Relaxed structures: P21/c SrNb2O6(010) on Pm-3m SrTiO3(110)

1 cell of SrNb2O6(010) on 4 of SrTiO3(110), with [100] along [001]; the film is strained by +1.6% and +0.2% in the plane and −0.8% along its normal. The learned potential PET-MAD placed the film on the substrate, for up to three pairs of terminations. DFT then relaxed up to 6 Å on each side of the interface, with the rest of the substrate held and the rest of the film rigid, and the same atoms of each slab alone.

The interface (28 Nb, 168 O, 42 Sr and 28 Ti atoms), relaxed in r2SCAN+rVV10:
266
Lattice="7.804 0 0 0 11.0365 0 0 0 51.84" pbc="T T F"
O 1.954 4.438 6.763
O 5.856 4.438 6.763
O 1.954 9.956 6.763
O 5.856 9.956 6.763
O 0.002 2.602 7.669
O 3.904 2.602 7.669
O 0.002 8.12 7.669
O 3.904 8.12 7.669
Sr 0.002 0.075 7.845
Sr 3.904 0.075 7.845
Ti 1.952 3.034 7.792
Ti 5.854 3.034 7.792
Sr 0.002 5.593 7.845
Sr 3.904 5.593 7.845
Ti 1.952 8.552 7.792
Ti 5.854 8.552 7.792
O 1.952 1.203 9.082
O 5.854 1.203 9.082
O 1.952 6.721 9.082
O 5.854 6.721 9.082
O 1.951 3.964 9.342
O 5.853 3.964 9.342
O 1.951 9.482 9.342
O 5.853 9.482 9.342
Ti 1.953 0.065 10.569
Ti 5.855 0.065 10.569
Sr 0.001 2.793 10.616
Sr 3.903 2.793 10.616
O 0 5.502 10.577
O 3.902 5.502 10.577
Ti 1.953 5.583 10.569
Ti 5.855 5.583 10.569
Sr 0.001 8.312 10.616
Sr 3.903 8.312 10.616
O 0 11.02 10.577
O 3.902 11.02 10.577
O 1.951 1.38 11.962
O 5.853 1.38 11.962
O 1.951 4.139 11.962
O 5.853 4.139 11.962
O 1.951 6.898 11.962
O 5.853 6.898 11.962
O 1.951 9.657 11.962
O 5.853 9.657 11.962
Sr 0 0 13.342
Sr 3.902 0 13.342
O 0 2.759 13.342
Ti 1.951 2.759 13.342
O 3.902 2.759 13.342
Ti 5.853 2.759 13.342
Sr 0 5.518 13.342
Sr 3.902 5.518 13.342
O 0 8.277 13.342
Ti 1.951 8.277 13.342
O 3.902 8.277 13.342
Ti 5.853 8.277 13.342
O 1.951 1.38 14.721
O 5.853 1.38 14.721
O 1.951 4.139 14.721
O 5.853 4.139 14.721
O 1.951 6.898 14.721
O 5.853 6.898 14.721
O 1.951 9.657 14.721
O 5.853 9.657 14.721
O 0 0 16.101
Ti 1.951 0 16.101
O 3.902 0 16.101
Ti 5.853 0 16.101
Sr 0 2.759 16.101
Sr 3.902 2.759 16.101
O 0 5.518 16.101
Ti 1.951 5.518 16.101
O 3.902 5.518 16.101
Ti 5.853 5.518 16.101
Sr 0 8.277 16.101
Sr 3.902 8.277 16.101
O 1.951 1.38 17.48
O 5.853 1.38 17.48
O 1.951 4.139 17.48
O 5.853 4.139 17.48
O 1.951 6.898 17.48
O 5.853 6.898 17.48
O 1.951 9.657 17.48
O 5.853 9.657 17.48
Sr 0 0 18.86
Sr 3.902 0 18.86
O 0 2.759 18.86
Ti 1.951 2.759 18.86
O 3.902 2.759 18.86
Ti 5.853 2.759 18.86
Sr 0 5.518 18.86
Sr 3.902 5.518 18.86
O 0 8.277 18.86
Ti 1.951 8.277 18.86
O 3.902 8.277 18.86
Ti 5.853 8.277 18.86
O 1.991 1.346 20.244
O 5.823 1.343 20.241
O 1.969 6.849 20.173
O 5.839 6.846 20.168
O 1.972 4.079 20.263
O 5.834 4.077 20.264
O 1.977 9.627 20.279
O 5.836 9.625 20.279
O 0.004 5.461 21.524
O 0.009 0.021 21.557
Sr 3.879 2.78 21.556
Sr 7.782 2.789 21.59
O 3.906 5.504 21.633
Ti 1.924 5.584 21.6
Ti 5.854 5.585 21.599
Sr 3.896 8.286 21.628
Ti 1.92 11.028 21.626
Ti 5.845 11.027 21.624
Sr 7.802 8.318 21.669
O 3.913 11.019 21.722
O 1.872 6.935 22.87
O 5.947 6.944 22.858
O 1.905 1.377 23.039
O 5.94 1.383 23.029
O 1.921 4.195 23.084
O 5.909 4.2 23.084
O 1.849 9.701 23.053
O 5.976 9.703 23.051
O 3.927 2.737 24.165
Sr 3.878 5.521 24.236
O 3.912 8.29 24.154
Ti 1.865 2.789 24.322
Ti 5.755 2.786 24.31
Sr 7.775 5.626 24.268
Sr 3.877 0.07 24.368
Sr 7.773 0.097 24.405
O 0.031 2.771 24.378
Ti 1.986 8.368 24.47
Ti 5.808 8.371 24.463
O 0.013 8.253 24.567
O 2.116 6.66 25.522
O 5.701 6.652 25.5
O 5.772 1.388 25.85
O 2.11 9.553 25.822
O 5.743 9.563 25.813
O 2.094 1.379 25.866
O 2.169 3.95 25.959
O 5.717 3.966 25.954
O 7.8 5.57 26.783
Nb 1.817 5.674 27.142
Nb 5.753 5.701 27.163
Sr 0.036 8.871 27.205
O 0.05 2.435 27.36
Nb 2.124 2.495 27.398
Nb 6.018 2.51 27.374
O 3.902 5.699 27.502
Sr 3.952 9.573 27.587
O 3.95 2.441 27.812
O 1.611 7.207 28.244
O 6.207 7.239 28.187
O 1.822 4.215 28.498
O 6.052 4.245 28.49
O 1.746 9.737 28.905
O 6.152 9.751 28.909
O 1.726 1.578 29.195
O 6.139 1.604 29.216
O 3.951 8.053 29.48
O 3.933 0.005 29.925
Sr 3.935 4.348 29.883
Nb 2.171 7.91 30.012
Nb 6.004 7.897 30.052
Nb 5.769 0.053 30.235
Sr 0.035 3.482 30.209
Nb 1.806 0.036 30.281
O 0.041 7.853 30.395
O 5.508 6.254 30.843
O 0.023 10.991 30.811
O 2.394 6.261 30.893
O 2.203 9.237 31.382
O 5.648 9.226 31.37
O 2.232 3.674 31.644
O 5.627 3.664 31.651
O 2.366 0.78 32.105
O 5.527 0.765 32.14
O 0.018 5.362 32.102
O 0.034 2.372 32.706
Nb 1.776 5.521 32.663
Nb 5.764 5.535 32.715
Sr 0.033 9.005 32.683
Nb 6.006 2.376 33.031
O 3.932 5.539 33.038
Nb 2.191 2.396 33.081
Sr 3.934 9.948 33.06
O 3.947 2.555 33.646
O 1.601 7.138 33.637
O 6.245 7.151 33.602
O 1.734 4.241 34.1
O 6.143 4.251 34.097
O 1.736 9.758 34.416
O 6.142 9.769 34.418
O 1.595 1.616 34.873
O 6.248 1.632 34.91
O 3.947 8.07 34.866
Nb 2.191 7.915 35.432
O 3.932 0.027 35.476
Sr 3.934 4.427 35.455
Nb 6.004 7.894 35.482
Nb 5.765 0.018 35.799
Sr 0.033 3.487 35.83
O 0.033 7.893 35.807
Nb 1.775 0.003 35.851
O 2.367 6.299 36.411
O 5.524 6.283 36.375
O 0.018 10.874 36.413
O 2.234 9.193 36.868
O 5.624 9.182 36.862
O 2.232 3.674 37.184
O 5.627 3.664 37.191
O 2.366 0.78 37.645
O 0.018 5.362 37.642
O 5.527 0.765 37.68
O 0.034 2.372 38.246
Nb 1.776 5.521 38.203
Sr 0.033 9.005 38.223
Nb 5.764 5.535 38.255
Nb 2.191 2.396 38.621
Nb 6.006 2.376 38.571
O 3.932 5.539 38.578
Sr 3.934 9.948 38.6
O 6.245 7.151 39.142
O 3.947 2.555 39.185
O 1.601 7.138 39.177
O 1.734 4.241 39.64
O 6.143 4.251 39.637
O 1.776 9.765 39.976
O 6.093 9.784 39.976
O 1.585 1.602 40.413
O 6.256 1.62 40.442
O 3.945 8.019 40.429
Sr 3.949 4.513 41.026
Nb 2.161 7.899 40.973
Nb 5.977 7.878 41.014
O 3.932 0.018 41.242
O 0.026 7.908 41.306
Nb 1.786 0.027 41.423
Nb 5.834 0.043 41.387
Sr 0.057 3.682 41.361
O 2.226 6.275 41.919
O 5.65 6.251 41.905
O 0.004 10.799 41.906
O 2.207 9.133 42.443
O 5.63 9.119 42.438
O 2.291 3.449 42.554
O 5.678 3.468 42.562
O 2.145 0.631 43.318
O 5.691 0.63 43.324
O 0.037 5.38 43.324
Sr 0.022 8.824 43.655
O 3.924 5.564 43.806
Nb 1.918 5.683 43.888
Nb 5.856 5.672 43.892
Sr 3.917 10.089 43.851
O 0.035 2.259 44.102
Nb 2.149 2.51 44.078
Nb 5.928 2.506 44.062
O 3.942 2.164 44.682
O 6.132 7.247 44.673
O 1.7 7.255 44.69
O 1.877 4.141 45.085
O 5.977 4.142 45.099

The strained slab of P21/c SrNb2O6(010) alone (28 Nb, 84 O and 14 Sr atoms), relaxed in r2SCAN+rVV10:
126
Lattice="7.804 0 0 0 11.0365 0 0 0 32" pbc="T T F"
O 2.1 3.77 6.54
O 5.805 3.768 6.526
O 0.026 5.749 6.937
O 2.256 0.672 6.97
O 5.653 0.679 6.988
Nb 1.817 5.398 7.533
O 3.932 5.664 7.492
Nb 5.841 5.402 7.55
Nb 2.054 2.248 7.767
Nb 5.921 2.258 7.764
Sr 0.052 8.877 7.769
O 0.044 2.383 7.855
Sr 3.944 10.146 7.992
O 3.93 2.539 8.327
O 1.804 7.26 8.342
O 6.099 7.259 8.336
O 6.069 4.433 9.05
O 1.693 4.454 9.057
O 1.759 9.804 9.199
O 6.138 9.812 9.202
O 1.743 1.642 9.731
O 6.127 1.659 9.745
O 3.965 8.142 9.722
Nb 2.185 7.888 10.214
O 3.94 0.007 10.333
Sr 3.908 4.251 10.289
Nb 5.943 7.866 10.251
O 0.039 7.879 10.425
Nb 5.799 0.03 10.632
Sr 0.015 3.419 10.613
Nb 1.811 0.018 10.674
O 2.381 6.314 11.233
O 5.513 6.293 11.2
O 0.022 10.944 11.207
O 2.194 9.192 11.661
O 5.681 9.177 11.66
O 2.232 3.673 12.004
O 5.626 3.663 12.011
O 2.365 0.779 12.464
O 5.526 0.764 12.499
O 0.017 5.361 12.462
Nb 1.775 5.52 13.023
Sr 0.032 9.005 13.043
O 0.033 2.372 13.066
Nb 5.764 5.534 13.075
Nb 2.19 2.395 13.441
Nb 6.006 2.375 13.391
O 3.931 5.538 13.398
Sr 3.933 9.947 13.42
O 3.946 2.554 14.005
O 1.6 7.137 13.996
O 6.244 7.15 13.962
O 1.734 4.24 14.46
O 6.143 4.25 14.456
O 1.736 9.757 14.775
O 6.141 9.768 14.777
O 1.594 1.615 15.232
O 3.947 8.069 15.226
O 6.247 1.631 15.269
O 3.932 0.026 15.835
Sr 3.933 4.426 15.815
Nb 2.19 7.914 15.792
Nb 6.003 7.894 15.841
Nb 1.775 0.003 16.211
Nb 5.765 0.017 16.158
Sr 0.032 3.486 16.189
O 0.032 7.893 16.166
O 5.523 6.282 16.735
O 2.366 6.299 16.771
O 0.018 10.873 16.772
O 2.234 9.192 17.228
O 5.623 9.181 17.222
O 2.232 3.673 17.544
O 5.626 3.663 17.551
O 2.365 0.779 18.004
O 5.526 0.764 18.039
O 0.017 5.361 18.002
O 0.033 2.372 18.605
Nb 1.775 5.52 18.562
Nb 5.764 5.534 18.614
Sr 0.032 9.005 18.583
Nb 6.006 2.375 18.931
O 3.931 5.538 18.938
Nb 2.19 2.395 18.98
Sr 3.933 9.947 18.96
O 3.946 2.554 19.545
O 1.6 7.137 19.536
O 6.244 7.15 19.502
O 1.734 4.24 20
O 6.143 4.25 19.996
O 1.775 9.765 20.335
O 6.092 9.783 20.335
O 1.584 1.601 20.773
O 6.256 1.619 20.802
O 3.945 8.018 20.789
Nb 2.161 7.898 21.333
Sr 3.948 4.512 21.386
Nb 5.977 7.877 21.374
O 3.931 0.018 21.602
Nb 5.833 0.043 21.747
Sr 0.056 3.681 21.72
O 0.025 7.907 21.666
Nb 1.785 0.026 21.783
O 2.225 6.275 22.278
O 5.649 6.25 22.265
O 0.004 10.799 22.265
O 2.206 9.132 22.802
O 5.629 9.118 22.797
O 2.29 3.449 22.913
O 5.677 3.467 22.922
O 2.145 0.63 23.677
O 5.691 0.629 23.684
O 0.036 5.379 23.683
Sr 0.022 8.823 24.015
O 3.924 5.564 24.166
Nb 1.917 5.683 24.247
Sr 3.916 10.088 24.211
Nb 5.856 5.671 24.252
Nb 2.148 2.51 24.437
Nb 5.928 2.505 24.421
O 0.035 2.259 24.461
O 3.941 2.163 25.041
O 6.131 7.247 25.033
O 1.699 7.255 25.049
O 1.877 4.14 25.445
O 5.976 4.141 25.458
